Relaxed structures from a DFT study of an N dangling bond (backed by two Si) near the interface of Si3N4 on Si(001)

They can include metastable forms and reference structures, such as a clean host or a free molecule. Learned potentials proposed many of the starting structures, and made any amorphous part.

A reaction's end (H19N72Si163, net moment 1 μB), relaxed in r2SCAN:
254
Lattice="11.5491 0 0 0 11.5491 0 0.5542 0.4135 28.1478" pbc="T T T"
N 6.848 3.532 0.024
N 11.383 5.043 0.102
Si 6.603 8.94 0.051
N 6.574 10.628 0.122
H 0.073 6.013 0.274
N 4.032 3.943 0.467
N 4.167 0.217 0.569
Si 9.723 0.465 0.792
Si 9.773 8.49 0.926
Si 9.889 4.575 0.967
Si 2.473 3.468 1.146
Si 5.633 3.79 1.22
Si 2.555 11.521 1.228
Si 2.838 7.716 1.323
Si 5.654 11.399 1.409
Si 5.244 7.811 1.555
Si 9.949 2.376 2.231
H 8.39 7.359 2.171
Si 2.104 5.668 2.341
Si 9.678 6.405 2.386
Si 5.879 5.776 2.539
Si 9.653 10.192 2.481
Si 5.986 1.901 2.578
Si 2.174 9.631 2.564
Si 2.26 1.804 2.699
Si 5.725 9.661 2.929
Si 8.023 2.121 3.742
Si 0.158 6.063 3.71
Si 0.193 2.147 3.789
Si 0.113 9.88 3.767
Si 3.943 5.755 3.895
Si 7.835 5.925 3.866
Si 7.839 9.798 3.94
Si 4.136 1.916 4.055
Si 3.844 9.722 4.215
Si 0.16 4.104 5.116
Si 0.161 7.926 5.15
Si 0.163 0.219 5.196
Si 7.892 0.219 5.227
Si 7.892 3.983 5.199
Si 7.853 7.837 5.244
Si 4.026 3.908 5.309
Si 3.943 7.687 5.318
Si 3.999 0.106 5.494
Si 9.82 4.029 6.543
Si 9.806 0.159 6.605
Si 2.043 4.017 6.571
Si 5.978 3.986 6.603
Si 2.017 7.834 6.616
Si 5.926 7.814 6.6
Si 9.803 7.841 6.562
Si 2.008 0.19 6.692
Si 6.006 0.158 6.686
Si 9.809 2.123 7.934
Si 9.806 5.931 7.946
Si 2.028 2.138 7.994
Si 5.954 2.105 8.006
Si 2.046 5.92 7.964
Si 5.956 5.91 7.968
Si 5.963 9.731 7.977
Si 2.059 9.754 7.978
Si 9.8 9.751 7.958
Si 3.989 2.129 9.313
Si 7.899 2.132 9.325
Si 3.998 5.943 9.293
Si 7.878 5.934 9.318
Si 11.705 5.918 9.344
Si 7.876 9.725 9.344
Si 4.011 9.758 9.309
Si 11.681 2.13 9.363
Si 11.71 9.73 9.358
Si 4.004 0.163 10.608
Si 7.883 0.168 10.609
Si 11.71 0.157 10.636
Si 11.71 4.047 10.748
Si 3.99 4.056 10.686
Si 7.873 4.053 10.719
Si 4.006 7.833 10.704
Si 7.864 7.806 10.743
Si 11.72 7.803 10.752
Si 5.942 0.211 11.926
Si 2.095 0.187 11.969
Si 5.907 4.076 12.046
Si 9.791 11.659 11.972
Si 2.105 4.069 12.102
Si 9.79 4.061 12.095
Si 2.112 7.82 12.127
Si 5.91 7.819 12.103
Si 9.789 7.774 12.111
Si 9.801 2.049 13.268
Si 5.877 2.117 13.314
Si 2.067 9.842 13.34
Si 5.971 9.861 13.281
Si 2.142 2.091 13.356
Si 9.79 9.748 13.359
Si 2.136 5.922 13.605
Si 5.876 5.905 13.562
Si 9.797 5.91 13.596
Si 7.849 2.013 14.529
Si 11.723 2.016 14.594
Si 4.042 10.015 14.575
Si 7.857 9.732 14.68
Si 11.701 9.771 14.72
Si 4.022 2.188 14.791
Si 7.806 5.841 14.921
Si 11.758 5.92 14.989
Si 4.023 5.921 15.117
Si 7.847 11.714 15.925
Si 4.121 8.216 15.976
Si 11.638 11.721 16.022
Si 4.013 0.277 16.127
Si 7.868 3.737 16.074
Si 11.72 3.787 16.094
Si 7.769 7.862 16.149
Si 11.838 7.973 16.25
Si 3.998 3.803 16.571
H 9.613 9.787 17.126
Si 9.681 0.679 17.284
Si 9.8 3.152 17.278
Si 9.74 8.299 17.307
Si 2.359 8.68 17.396
Si 6.028 11.7 17.39
Si 1.991 11.788 17.397
Si 5.908 8.53 17.466
Si 6.175 3.218 17.64
Si 1.813 3.312 17.728
N 6.069 10.132 18.184
N 2.112 10.248 18.257
N 1.629 1.644 18.477
N 6.284 1.552 18.453
N 2.775 7.437 18.55
N 5.664 7.376 18.742
H 6.386 6.662 18.797
N 9.815 4.002 18.865
N 6.659 4.34 18.938
N 1.348 4.532 18.934
H 11.587 7.181 18.905
H 6.801 10.096 18.906
N 4.028 5.104 19.432
Si 4.186 6.837 19.406
N 11.133 9.896 19.441
Si 9.929 11.162 19.401
Si 1.359 7.335 19.542
Si 9.824 8.719 19.609
Si 8.237 4.073 19.662
Si 11.341 4.255 19.75
Si 1.247 10.154 19.79
Si 0.787 1.373 20.046
N 8.748 10.083 20.116
N 10.674 0.876 20.227
Si 6.428 1.692 20.212
Si 5.382 4.309 20.184
Si 2.482 4.898 20.261
H 10.053 1.658 20.406
N 1.636 8.738 20.549
N 7.838 2.624 20.605
N 5.119 2.713 20.696
N 0.514 2.932 20.651
N 1.756 6.337 20.818
N 1.599 11.542 20.802
H 4.019 10.263 20.861
N 9.302 7.767 20.981
H 6.132 8.665 21.043
N 8.403 5.055 21.076
N 4.169 7.18 21.18
N 10.962 5.076 21.259
N 6.006 0.571 21.502
Si 2.592 7.732 21.524
H 6.529 5.803 21.6
Si 8.356 9.223 21.594
N 5.793 5.111 21.663
Si 9.604 6.157 21.674
N 6.63 9.224 21.735
N 3.104 4.382 21.81
N 4.002 10.406 21.873
Si 11.26 3.499 22.037
Si 8.31 3.596 21.984
Si 4.898 1.806 22.152
Si 4.296 5.712 22.211
Si 2.667 11.485 22.218
Si 5.713 10.581 22.287
N 3.183 1.587 22.356
N 9.796 2.787 22.374
H 11.608 8.765 22.46
Si 2.517 3.118 22.833
H 11.029 11.597 22.774
N 11.323 7.979 23.033
N 2.429 8.092 23.108
N 0.831 3.059 23.212
N 8.98 9.551 23.219
N 9.299 6.425 23.41
N 7.999 3.817 23.696
N 8.232 0.956 23.848
N 5.451 2.043 23.813
Si 9.834 8.094 23.814
N 2.114 10.855 23.793
N 10.904 11.546 23.785
Si 9.116 2.425 23.896
N 4.225 5.955 23.915
Si 1.12 7.446 23.923
N 6.066 10.832 23.996
N 1.367 5.803 24.089
H 4.454 7.934 24.224
Si 9.243 11.095 24.163
Si 2.688 9.264 24.305
Si 6.599 0.89 24.439
N 3.091 3.539 24.373
H 0.599 5.295 24.519
Si 8.394 5.335 24.467
Si 2.831 5.213 24.747
N 4.321 8.832 24.68
Si 0.813 11.566 24.747
Si 11.992 2.765 24.836
N 7.046 6.309 24.877
Si 5.499 5.649 25.018
N 10.286 2.523 25.067
Si 4.476 2.807 25.066
N 1.425 8.455 25.313
Si 5.575 9.778 25.281
N 1.309 1.508 25.519
N 10.119 8.411 25.533
N 5.243 4.149 25.793
N 8.822 10.848 25.839
N 11.946 4.105 25.902
N 9.107 4.888 26.004
N 11.891 10.746 26.116
N 6.587 1.011 26.186
Si 10.306 3.733 26.246
Si 11.683 9.067 26.232
N 3.937 1.744 26.314
N 7.001 8.846 26.273
Si 8.837 9.234 26.33
Si 6.775 7.087 26.436
N 2.814 5.349 26.489
N 4.756 10.586 26.51
N 5.199 6.529 26.568
Si 2.316 1.735 26.931
Si 5.044 0.638 26.995
H 4.054 10.038 26.989
Si 8.012 11.937 27.026
Si 4.444 5.074 27.073
Si 1.41 4.594 27.165
H 10.261 3.265 27.63
Si 8.566 5.084 27.668
N 7.792 6.592 27.683
Si 12.015 11.102 27.796
N 9.041 1.329 27.898
N 2.051 3.195 27.935
H 3.012 8.307 28.039
N 8.886 9.006 28.036
N 11.648 9.282 27.991
N 2.051 11.897 27.978
H 7.743 2.979 28.112
H 8.406 7.311 28.058

A reaction's end (H19N72Si163, net moment 1 μB), relaxed in r2SCAN:
254
Lattice="11.5491 0 0 0 11.5491 0 0.5542 0.4135 28.1478" pbc="T T T"
Si 6.624 8.867 0.013
N 6.94 3.585 0.074
N 11.442 5.015 0.13
N 6.56 10.586 0.116
H 0.094 6.002 0.25
N 4.061 3.937 0.453
N 4.162 0.209 0.566
Si 9.732 0.408 0.8
Si 9.927 4.54 0.944
Si 9.74 8.434 0.901
Si 2.509 3.45 1.132
Si 5.67 3.806 1.204
Si 2.558 11.509 1.227
Si 2.816 7.71 1.321
Si 5.655 11.377 1.388
Si 5.203 7.83 1.537
H 7.653 7.596 1.92
Si 9.968 2.344 2.228
Si 2.139 5.649 2.348
H 7.763 8.25 2.278
Si 9.799 6.352 2.397
Si 6.002 1.897 2.548
Si 5.873 5.798 2.515
Si 9.639 10.14 2.499
Si 2.157 9.621 2.573
Si 2.28 1.798 2.7
Si 5.68 9.672 2.939
Si 8.032 2.141 3.724
Si 0.203 6.011 3.704
Si 0.212 2.126 3.785
Si 7.886 5.997 3.783
Si 0.1 9.861 3.771
Si 3.97 5.755 3.9
Si 4.162 1.915 4.043
Si 7.802 9.859 3.967
Si 3.815 9.732 4.231
Si 7.925 4.046 5.136
Si 0.188 4.082 5.126
Si 0.168 7.899 5.146
Si 0.166 0.207 5.2
Si 7.894 0.269 5.245
Si 7.852 7.866 5.234
Si 4.045 3.906 5.305
Si 3.948 7.687 5.321
Si 3.999 0.117 5.499
Si 9.83 4.038 6.525
Si 9.805 7.846 6.549
Si 9.812 0.169 6.609
Si 2.068 4.007 6.575
Si 6.015 4.01 6.571
Si 2.02 7.831 6.618
Si 5.932 7.825 6.596
Si 2.01 0.193 6.697
Si 6.006 0.173 6.692
Si 9.813 2.137 7.93
Si 9.808 5.936 7.938
Si 2.034 2.137 8.001
Si 5.97 2.13 7.992
Si 2.053 5.916 7.963
Si 5.963 5.917 7.96
Si 5.972 9.74 7.976
Si 2.066 9.755 7.978
Si 9.807 9.755 7.954
Si 4.004 2.141 9.305
Si 7.906 2.138 9.322
Si 4.006 5.946 9.288
Si 7.884 5.938 9.313
Si 11.708 5.923 9.339
Si 7.884 9.728 9.341
Si 4.019 9.76 9.306
Si 11.683 2.14 9.362
Si 11.715 9.733 9.355
Si 4.015 0.171 10.598
Si 7.889 0.172 10.605
Si 11.714 0.163 10.631
Si 3.994 4.061 10.683
Si 7.876 4.057 10.717
Si 11.711 4.054 10.747
Si 4.012 7.836 10.7
Si 7.869 7.809 10.741
Si 11.725 7.808 10.749
Si 5.948 0.213 11.924
Si 2.102 0.194 11.96
Si 5.91 4.079 12.044
Si 9.796 11.662 11.97
Si 2.108 4.074 12.099
Si 9.792 4.066 12.094
Si 2.118 7.823 12.124
Si 5.915 7.821 12.101
Si 9.794 7.776 12.11
Si 5.878 2.119 13.312
Si 9.803 2.052 13.267
Si 2.072 9.848 13.332
Si 5.973 9.862 13.278
Si 2.144 2.096 13.351
Si 9.793 9.751 13.356
Si 2.139 5.925 13.604
Si 5.878 5.906 13.561
Si 9.799 5.912 13.596
Si 7.849 2.015 14.529
Si 11.726 2.02 14.593
Si 4.044 10.018 14.575
Si 7.859 9.733 14.678
Si 11.706 9.774 14.714
Si 4.023 2.19 14.791
Si 7.807 5.841 14.922
Si 11.761 5.921 14.988
Si 4.024 5.922 15.118
Si 7.849 11.715 15.923
Si 4.121 8.217 15.974
Si 11.639 11.723 16.019
Si 4.013 0.279 16.127
Si 7.867 3.737 16.076
Si 11.718 3.788 16.096
Si 7.771 7.862 16.146
Si 11.84 7.976 16.244
Si 3.996 3.801 16.576
H 9.614 9.788 17.116
Si 9.683 0.679 17.283
Si 9.798 3.153 17.282
Si 9.742 8.302 17.304
Si 2.36 8.68 17.397
Si 6.03 11.699 17.393
Si 1.989 11.788 17.401
Si 5.908 8.526 17.466
Si 6.175 3.214 17.646
Si 1.808 3.308 17.735
N 6.074 10.129 18.181
N 2.109 10.248 18.256
N 6.285 1.548 18.456
N 1.623 1.641 18.481
N 2.771 7.431 18.543
N 5.656 7.368 18.733
H 6.386 6.664 18.807
N 9.81 3.994 18.869
N 6.655 4.334 18.94
N 1.339 4.523 18.939
H 11.586 7.18 18.897
H 6.799 10.092 18.909
N 4.02 5.095 19.43
Si 4.18 6.828 19.405
N 11.131 9.897 19.436
Si 9.926 11.161 19.402
Si 1.355 7.331 19.54
Si 9.82 8.72 19.607
Si 8.232 4.067 19.671
Si 11.335 4.247 19.761
Si 1.244 10.152 19.792
Si 0.783 1.37 20.057
N 8.743 10.082 20.107
N 10.668 0.876 20.228
Si 6.423 1.687 20.222
Si 5.374 4.301 20.186
Si 2.475 4.89 20.266
H 10.047 1.654 20.424
N 1.636 8.733 20.543
N 7.831 2.624 20.616
N 5.109 2.705 20.696
N 0.512 2.928 20.666
N 1.752 6.333 20.815
N 1.594 11.538 20.806
H 4.016 10.276 20.863
N 9.296 7.765 20.97
H 6.122 8.656 21.05
N 8.398 5.055 21.078
N 4.165 7.172 21.175
N 10.957 5.073 21.263
N 5.997 0.565 21.505
Si 2.59 7.729 21.523
H 6.522 5.795 21.604
Si 8.35 9.222 21.59
N 5.785 5.103 21.661
Si 9.6 6.158 21.675
N 6.625 9.224 21.73
N 3.094 4.373 21.813
N 3.994 10.403 21.877
Si 8.302 3.601 21.998
Si 11.254 3.497 22.053
Si 4.89 1.8 22.159
Si 4.289 5.704 22.212
Si 2.66 11.478 22.23
Si 5.707 10.575 22.296
N 3.173 1.582 22.363
N 9.788 2.789 22.386
H 11.617 8.765 22.459
Si 2.504 3.111 22.846
H 11.035 11.606 22.792
N 11.325 7.973 23.021
N 2.425 8.085 23.106
N 0.818 3.053 23.234
N 8.985 9.554 23.205
N 9.294 6.433 23.401
N 7.995 3.83 23.707
N 8.225 0.961 23.843
N 5.448 2.038 23.816
Si 9.837 8.095 23.804
N 2.104 10.845 23.802
N 10.899 11.551 23.802
Si 9.1 2.434 23.909
N 4.215 5.953 23.909
Si 1.117 7.436 23.92
N 6.065 10.827 23.999
N 1.359 5.792 24.094
H 4.454 7.929 24.226
Si 9.233 11.096 24.158
Si 2.689 9.253 24.309
Si 6.597 0.883 24.442
N 3.09 3.534 24.379
H 0.595 5.289 24.535
Si 8.385 5.359 24.479
Si 2.831 5.209 24.747
N 4.322 8.833 24.669
Si 0.805 11.551 24.766
Si 11.964 2.757 24.86
N 7.038 6.331 24.868
Si 5.498 5.673 25.015
N 10.256 2.543 25.094
Si 4.482 2.812 25.07
N 1.424 8.438 25.312
Si 5.583 9.763 25.29
N 1.29 1.497 25.535
N 10.124 8.405 25.518
N 5.253 4.158 25.784
N 8.812 10.834 25.82
N 11.933 4.094 25.93
N 9.113 4.953 26.017
N 11.893 10.718 26.135
N 6.59 1 26.191
Si 11.678 9.036 26.237
N 3.938 1.739 26.312
Si 10.276 3.771 26.267
N 6.983 8.852 26.257
Si 8.831 9.211 26.317
N 2.819 5.337 26.488
N 5.174 6.551 26.547
Si 6.79 7.066 26.479
N 4.737 10.583 26.499
Si 2.318 1.719 26.93
Si 5.043 0.627 26.988
H 4.04 10.033 26.981
Si 8.009 11.898 27.027
Si 4.459 5.085 27.062
Si 1.431 4.573 27.166
H 10.21 3.288 27.654
Si 8.547 5.261 27.681
N 7.758 6.7 27.74
Si 12.025 11.05 27.814
N 9.048 1.278 27.922
N 2.073 3.176 27.939
H 2.956 8.3 28.048
N 8.917 9.08 28.011
N 11.661 9.223 28.012
N 2.047 11.882 27.988
H 7.853 3.041 28.143

A reaction's end (H19N72Si163, net moment 1 μB), relaxed in r2SCAN:
254
Lattice="11.5491 0 0 0 11.5491 0 0.5542 0.4135 28.1478" pbc="T T T"
N 6.857 3.562 0.04
N 11.41 5 0.104
H 0.118 5.965 0.275
N 6.702 10.641 0.274
N 4.033 3.951 0.476
N 4.184 0.17 0.565
Si 6.964 9 0.692
Si 9.761 0.436 0.787
Si 9.907 4.55 0.949
Si 9.782 8.446 0.911
Si 2.483 3.445 1.138
Si 5.636 3.83 1.224
Si 2.573 11.493 1.228
Si 2.785 7.709 1.314
Si 5.656 11.416 1.447
Si 5.162 7.847 1.528
H 7.613 8.662 2.011
Si 9.952 2.357 2.234
Si 2.111 5.656 2.352
Si 9.767 6.383 2.377
Si 5.855 5.844 2.526
Si 9.625 10.163 2.502
Si 5.973 1.937 2.595
Si 2.133 9.622 2.577
Si 2.271 1.791 2.701
Si 5.638 9.689 3.013
Si 8.019 2.178 3.743
Si 0.173 6.047 3.702
Si 0.202 2.149 3.787
Si 7.859 6.08 3.764
Si 0.083 9.895 3.773
Si 3.946 5.778 3.902
Si 7.783 9.919 3.993
Si 4.13 1.951 4.072
Si 3.757 9.769 4.257
Si 0.171 4.111 5.122
Si 7.917 4.108 5.12
Si 0.153 7.928 5.147
Si 0.152 0.236 5.209
Si 7.842 7.916 5.24
Si 7.887 0.312 5.278
Si 4.022 3.942 5.322
Si 3.93 7.713 5.326
Si 3.977 0.15 5.522
Si 9.814 4.071 6.523
Si 9.807 0.206 6.628
Si 2.044 4.04 6.584
Si 6.006 4.045 6.566
Si 2.003 7.858 6.623
Si 5.917 7.859 6.598
Si 9.795 7.878 6.555
Si 1.989 0.225 6.715
Si 5.99 0.205 6.707
Si 9.804 2.173 7.939
Si 9.799 5.964 7.94
Si 2.016 2.17 8.012
Si 5.958 2.166 7.995
Si 2.037 5.944 7.972
Si 5.954 5.947 7.96
Si 2.053 9.78 7.985
Si 5.959 9.768 7.983
Si 9.798 9.783 7.961
Si 3.992 2.17 9.308
Si 7.894 2.163 9.326
Si 11.694 5.948 9.347
Si 3.996 5.971 9.29
Si 7.874 5.961 9.314
Si 7.873 9.749 9.345
Si 4.007 9.783 9.312
Si 11.67 2.17 9.375
Si 11.704 9.756 9.363
Si 4.006 0.195 10.598
Si 7.88 0.192 10.608
Si 11.705 0.186 10.636
Si 3.985 4.085 10.687
Si 7.867 4.078 10.72
Si 7.862 7.828 10.743
Si 4.004 7.856 10.704
Si 11.703 4.079 10.758
Si 11.716 7.829 10.756
Si 5.939 0.229 11.925
Si 2.095 0.211 11.961
Si 5.902 4.096 12.047
Si 9.786 11.678 11.973
Si 2.101 4.094 12.105
Si 9.782 4.083 12.1
Si 2.11 7.837 12.127
Si 5.908 7.835 12.103
Si 9.785 7.79 12.115
Si 5.873 2.133 13.312
Si 9.797 2.066 13.269
Si 2.066 9.862 13.333
Si 5.969 9.875 13.277
Si 2.139 2.111 13.352
Si 9.787 9.764 13.359
Si 2.134 5.94 13.609
Si 5.873 5.92 13.564
Si 9.792 5.926 13.601
Si 7.843 2.025 14.53
Si 11.722 2.025 14.593
Si 4.04 10.023 14.574
Si 7.853 9.741 14.679
Si 11.701 9.78 14.716
Si 4.018 2.199 14.792
Si 7.801 5.849 14.926
Si 11.756 5.927 14.991
Si 4.02 5.93 15.121
Si 7.845 11.722 15.921
Si 4.119 8.222 15.976
Si 11.636 11.727 16.02
Si 4.01 0.281 16.121
Si 7.865 3.744 16.078
Si 11.719 3.791 16.095
Si 7.767 7.87 16.149
Si 11.836 7.979 16.247
Si 3.996 3.809 16.576
H 9.608 9.787 17.123
Si 9.679 0.677 17.285
Si 9.8 3.152 17.279
Si 9.739 8.3 17.308
Si 2.359 8.676 17.4
Si 6.024 11.703 17.389
Si 1.991 11.784 17.398
Si 5.904 8.531 17.47
Si 6.172 3.219 17.646
Si 1.812 3.307 17.731
N 6.07 10.135 18.18
N 2.109 10.244 18.255
N 6.273 1.551 18.449
N 1.633 1.637 18.474
N 2.771 7.424 18.543
N 5.652 7.374 18.738
H 6.394 6.685 18.829
N 9.816 3.993 18.864
N 6.657 4.332 18.943
N 1.345 4.522 18.934
H 11.587 7.17 18.896
H 6.792 10.1 18.911
N 4.026 5.088 19.434
Si 4.18 6.823 19.409
N 11.134 9.882 19.434
Si 9.929 11.147 19.4
Si 1.356 7.321 19.541
Si 9.822 8.706 19.613
Si 8.236 4.057 19.664
Si 11.341 4.24 19.756
Si 1.246 10.143 19.794
Si 0.793 1.359 20.048
N 8.749 10.069 20.113
N 10.679 0.866 20.209
Si 6.424 1.678 20.215
Si 5.382 4.299 20.194
Si 2.478 4.881 20.266
H 10.059 1.644 20.407
N 1.637 8.723 20.544
N 7.845 2.599 20.591
N 5.123 2.703 20.707
N 0.525 2.918 20.651
N 1.753 6.322 20.815
N 1.6 11.529 20.804
H 4.021 10.27 20.852
N 9.294 7.744 20.971
H 6.125 8.647 21.044
N 8.407 5.026 21.081
N 4.162 7.162 21.181
N 10.963 5.053 21.265
N 6.005 0.554 21.495
Si 2.587 7.719 21.528
H 6.526 5.792 21.622
Si 8.352 9.207 21.596
N 5.788 5.101 21.668
Si 9.604 6.137 21.679
N 6.628 9.212 21.727
N 3.098 4.36 21.812
N 4 10.389 21.866
Si 11.266 3.472 22.04
Si 8.325 3.557 21.978
Si 4.907 1.786 22.165
Si 4.288 5.692 22.216
Si 2.669 11.462 22.229
Si 5.712 10.566 22.292
N 3.19 1.564 22.362
N 9.809 2.74 22.361
H 11.598 8.749 22.479
Si 2.518 3.09 22.839
H 11.037 11.542 22.794
N 11.311 7.944 23.024
N 2.417 8.064 23.111
N 0.832 3.025 23.216
N 8.988 9.532 23.207
N 9.295 6.395 23.408
N 8.012 3.765 23.683
N 8.233 0.925 23.845
N 5.459 2.02 23.829
Si 9.825 8.067 23.821
N 2.11 10.825 23.8
N 10.902 11.509 23.804
Si 9.124 2.381 23.886
N 4.208 5.912 23.917
Si 1.107 7.419 23.924
N 6.059 10.823 23.986
N 1.352 5.773 24.091
H 4.443 7.906 24.223
Si 9.235 11.062 24.173
Si 2.693 9.232 24.314
N 3.08 3.502 24.386
Si 8.389 5.286 24.45
Si 6.606 0.856 24.458
H 0.58 5.266 24.511
Si 2.817 5.183 24.748
N 4.327 8.817 24.657
Si 11.993 2.724 24.84
N 7.025 6.2 24.841
Si 0.808 11.522 24.765
Si 5.487 5.585 25.011
N 10.286 2.49 25.065
Si 4.468 2.763 25.077
N 1.405 8.428 25.312
Si 5.65 9.696 25.255
N 1.305 1.466 25.531
N 10.093 8.398 25.53
N 5.221 4.103 25.814
N 8.81 10.822 25.843
N 11.946 4.059 25.91
N 7.036 8.745 25.941
N 9.111 4.858 25.992
N 11.885 10.706 26.142
N 6.609 0.967 26.221
Si 10.301 3.702 26.243
Si 11.649 9.024 26.233
N 3.942 1.67 26.306
Si 8.717 9.186 26.275
Si 6.765 7.094 26.354
N 2.807 5.331 26.49
N 5.195 6.506 26.539
N 4.846 10.504 26.521
Si 2.327 1.689 26.927
Si 5.057 0.563 26.983
H 4.205 9.915 27.034
Si 8.037 11.883 27.049
Si 4.442 5.068 27.069
Si 1.421 4.552 27.157
H 10.239 3.268 27.642
Si 8.565 5.113 27.642
N 7.78 6.608 27.623
Si 12.046 11.032 27.816
N 9.107 1.302 27.874
N 2.076 3.158 27.929
H 8.382 7.349 27.974
H 2.911 8.315 28.048
N 8.951 8.978 27.966
N 11.69 9.216 28.02
N 2.061 11.863 27.993
H 7.72 3.003 28.098
